Relaxed surfaces of AuCuZnSnS4 (I-4)

Miller indices refer to the conventional cell with roughly a = 5.5 Å, c = 11.0 Å. A slab's termination, or an adsorbate's site, needn't be the most stable one. Unless it was free, the lattice is the bulk crystal's, which may come from another functional.

A (101) slab (3 Au, 3 Cu, 12 S, 3 Sn and 3 Zn atoms), relaxed in r2SCAN+rVV10 with the first 10 atoms held:
24
Lattice="5.5084 0 0 -2.7542 6.1463 0 0 0 28.417" pbc="T T F"
Cu 0 6.134 11.428
S 1.244 4.316 12.064
Zn 0 2.444 12.659
S 1.371 0.628 13.141
Sn 2.754 4.9 13.89
S -1.244 3.088 14.516
Au 2.754 1.21 15.121
S 1.383 5.421 15.841
Cu 0 3.666 16.353
S 1.244 1.848 16.989
S 3.995 0.429 7.139
S 1.136 2.864 7.918
Zn 0.269 4.929 8.271
Sn -0.174 1.121 8.938
Au 2.589 3.692 9.526
S -1.377 5.495 9.76
S 4.062 1.806 10.914
Zn 5.437 0.04 17.576
S -1.461 4.315 18.046
Sn 2.696 2.412 18.871
S 4.124 0.495 19.469
Au 0.155 4.205 19.724
Cu 0.131 1.665 20.435
S 1.71 2.995 21.052

A (100) slab (4 Au, 4 Cu, 16 S, 4 Sn and 4 Zn atoms), relaxed in r2SCAN+rVV10 with the first 12 atoms held:
32
Lattice="5.5084 0 0 0 10.9894 0 0 0 25.2845" pbc="T T F"
Zn 2.754 0 11.265
Sn 0 2.747 11.265
Au 2.754 5.495 11.265
Cu 0 8.242 11.265
S 4.125 9.582 12.509
S 1.51 1.408 12.636
S 1.244 6.902 12.648
S 4.138 4.087 12.775
Au 0 0 14.019
Cu 2.754 2.747 14.019
Zn 0 5.495 14.019
Sn 2.754 8.242 14.019
S 3.52 4.825 7.181
S 1.951 6.286 7.229
Sn 3.255 8.444 8.174
Zn 5.451 5.597 8.455
Cu 3.117 3.432 8.816
Au 5.499 10.954 9.442
S 3.866 1.566 9.792
S 1.227 4.133 9.756
S 4.299 6.955 9.908
S 1.583 9.402 9.97
S 1.171 3.908 15.315
S 3.964 1.46 15.376
S 4.397 7.061 15.493
S 1.527 9.628 15.528
Au 2.764 5.459 15.843
Cu 5.146 8.927 16.469
Zn 2.812 0.103 16.83
Sn 5.008 2.949 17.11
S 0.803 0.792 18.055
S 4.743 10.32 18.103

A (101) slab (6 Au, 6 Cu, 24 S, 6 Sn and 6 Zn atoms), relaxed in r2SCAN+rVV10 with the first 22 atoms held:
48
Lattice="6.7352 0 0 -2.2301 10.0536 0 0 0 29.0533" pbc="T T F"
S 2.151 0.538 11.553
S 4.404 5.565 11.553
Cu 1.115 2.518 12.064
Cu 3.368 7.545 12.064
S 5.683 2.126 12.701
S 1.2 7.153 12.701
Zn 4.483 4.027 13.296
Zn 0 9.054 13.296
S 2.265 3.519 13.777
S 4.518 8.546 13.777
Sn 5.598 0.51 14.527
Sn 1.115 5.537 14.527
S 5.579 4.899 15.152
S 1.096 9.926 15.152
Au 2.23 2.019 15.758
Au 4.483 7.046 15.758
S -0.101 1.548 16.477
S 2.151 6.575 16.477
Cu 5.598 3.528 16.989
Cu 1.115 8.555 16.989
S 3.43 3.136 17.625
S -1.052 8.163 17.625
S 3.149 6.159 7.765
S 0.933 0.92 7.933
Cu 2.91 1.552 8.452
S 4.576 2.866 8.529
S -0.239 7.518 8.471
Zn 2 7.672 8.937
Zn 0.014 2.539 9.207
Sn 3.294 4.696 9.595
Sn -1.236 9.32 9.758
S 3.142 9.048 10.344
S 1.048 4.099 10.404
Au 4.405 1.445 10.667
Au 0.029 6.673 10.69
Zn 0.086 0.04 18.3
Zn 2.35 5.057 18.307
S 0.055 4.625 18.621
S 2.331 9.642 18.61
Sn -1.181 6.573 19.526
Sn 3.445 1.585 19.582
S 1.113 1.047 20.098
S 3.305 6.01 20.136
Au 1.752 8.008 20.215
Au 5.855 3.343 20.304
Cu -0.515 9.215 20.92
S 4.438 2.144 21.648
S -0.088 7.226 21.586

A (103) slab (8 Au, 8 Cu, 32 S, 8 Sn and 8 Zn atoms), relaxed in r2SCAN+rVV10 with the first 22 atoms held:
64
Lattice="10.298 0 0 2.9465 10.6155 0 0 0 26.481" pbc="T T F"
Zn 8.81 0.413 11.309
Zn 10.283 5.721 11.309
S 1.504 4.008 11.722
S 2.977 9.316 11.722
Cu 3.661 4.701 12.072
Cu 5.134 10.008 12.072
S 5.004 2.892 12.499
S 6.477 8.2 12.499
Au 7.337 3.68 12.834
Au 8.81 8.988 12.834
S 8.794 1.709 13.241
S 10.267 7.016 13.241
Sn 11.013 2.66 13.597
Sn 12.486 7.968 13.597
S 2.274 0.804 13.876
S 3.748 6.112 13.876
Zn 4.39 1.64 14.36
Zn 5.864 6.948 14.36
S 7.382 5.235 14.772
S 8.855 10.543 14.772
Cu 8.066 0.619 15.122
Cu 9.539 5.927 15.122
S 10.172 9.626 7.127
Sn 11.646 6.683 7.215
Sn 9.228 0.295 7.284
S 2.288 4.24 7.523
S 3.762 9.207 7.62
S 5.679 2.685 8.623
S 7.231 8.112 8.616
Au 11.085 2.992 8.734
Zn 4.073 4.275 8.844
Zn 5.59 9.671 8.839
Cu 9.346 8.91 9.08
S 9.291 1.696 9.423
Au 2.652 7.997 9.359
S 10.727 7.106 9.543
Cu 7.626 3.168 9.585
S 2.721 0.749 10.3
S 4.288 6.003 10.299
Sn 6.588 6.779 10.53
Sn 5.028 1.415 10.571
S 8.138 4.934 10.809
S 9.599 10.258 10.882
S 12.441 9.474 15.475
S 10.938 4.089 15.565
Au 1.53 0.426 16.107
Au 3.085 5.907 16.11
S 4.252 3.03 16.244
S 5.82 8.379 16.242
Sn 8.134 9.089 16.641
Sn 6.491 3.942 16.654
Zn 10.125 2.443 16.894
S 9.904 7.391 16.889
S 7.914 2.009 16.957
Zn 12.27 8.345 17.513
Cu 4.646 1.382 17.568
Cu 5.03 6.849 17.711
Au 8.296 6.231 18.057
S 0.886 0.928 18.29
S 2.887 6.45 18.349
S 6.336 5.228 18.709
Au 10.535 10.465 18.733
S 8.181 10.308 18.755
S 12.775 10.106 19.088

A (211) slab (5 Au, 5 Cu, 20 S, 5 Sn and 5 Zn atoms), relaxed in r2SCAN+rVV10 with the first 15 atoms held:
40
Lattice="6.7352 0 0 -0.0224 10.298 0 0 0 26.0437" pbc="T T F"
S 4.562 5.058 10.851
Au 2.23 5.883 11.091
S 3.386 1.421 11.266
Sn 1.115 2.205 11.692
S 2.195 8.216 11.948
Zn 6.713 8.825 12.293
S 1.03 4.423 12.705
Cu 5.598 5.147 12.894
S 0.079 0.643 13.255
Au 4.483 1.468 13.495
S 5.616 7.304 13.669
Sn 3.345 8.088 14.096
S 4.448 3.801 14.351
Zn 2.23 4.41 14.697
S 3.282 0.009 15.109
S 4.04 5.708 7.354
S 3.495 3.687 7.793
Zn 2.408 7.273 8.13
S 2.662 9.454 8.055
Cu 1.52 3.608 8.728
S 0.921 5.743 8.827
Au 0.591 9.441 9.077
Sn 5.468 6.609 9.299
S 0.011 2.177 9.515
Zn 4.538 2.97 9.852
S 5.414 8.87 10.274
Cu 3.183 9.634 10.311
Cu 1.129 0.691 15.271
S 2.169 6.557 15.579
S 0.943 2.893 15.93
Au 6.37 7.371 16.528
Sn 5.408 3.62 16.608
S 6.67 9.734 16.701
Zn 4.397 10.127 17.18
Cu 3.642 6.881 17.251
Au 2.606 2.533 17.441
S 5.411 5.663 17.842
S 4.659 1.959 18.267
S 3.309 8.667 18.573
Sn 0.824 8.687 18.846
